Relaxed surfaces of CaFe2Ni3 (P6/mmm)

Miller indices refer to the conventional cell with roughly a = 5.0 Å, c = 4.0 Å. A slab's termination, or an adsorbate's site, needn't be the most stable one. Unless it was free, the lattice is the bulk crystal's, which may come from another functional.

A (10-11) slab (4 Ca, 8 Fe and 12 Ni atoms, net moment 31 μB), relaxed in r2SCAN with the first 8 atoms held:
24
Lattice="5.0759 0 0 2.538 5.8209 0 0 0 25.5857" pbc="T T F"
Ni 2.538 3.752 10.872
Fe 5.076 0.288 11.352
Ni 1.269 2.092 12.313
Ni 3.807 2.092 12.313
Ca 5.076 5.002 12.313
Fe 2.538 3.896 13.273
Ni 5.076 0.432 13.753
Fe 5.076 2.789 14.234
Fe 5.076 4.808 7.556
Ni 2.538 1.304 8.168
Fe 2.538 3.665 8.469
Ca 5.076 2.457 9.38
Ni 3.813 5.394 9.421
Ni 6.339 5.394 9.421
Fe 2.538 1.398 10.429
Ca 2.538 1.695 15.165
Ni 3.8 4.581 15.206
Ni 6.352 4.581 15.206
Fe 5.076 0.553 16.153
Ni 5.076 2.963 16.681
Fe 5.076 5.345 17.043
Ni 1.269 1.278 17.936
Ni 3.807 1.278 17.936
Ca 2.538 4.021 18.087

A (0001) slab (3 Ca, 6 Fe and 9 Ni atoms, net moment 22.9 μB), relaxed in r2SCAN with the first 6 atoms held:
18
Lattice="5.0759 0 0 -2.538 4.3959 0 0 0 24.5592" pbc="T T F"
Ca 0 0 11.326
Fe 2.538 1.465 11.326
Fe 0 2.931 11.326
Ni 2.538 0 13.234
Ni -1.269 2.198 13.234
Ni 1.269 2.198 13.234
Ca 0 0 7.547
Fe 2.538 1.465 7.543
Fe 0 2.931 7.543
Ni 2.538 0 9.4
Ni -1.269 2.198 9.4
Ni 1.269 2.198 9.4
Fe 2.538 1.465 15.128
Fe 0 2.931 15.128
Ca 0 0 15.263
Ni 2.538 0 16.963
Ni -1.269 2.198 16.963
Ni 1.269 2.198 16.963
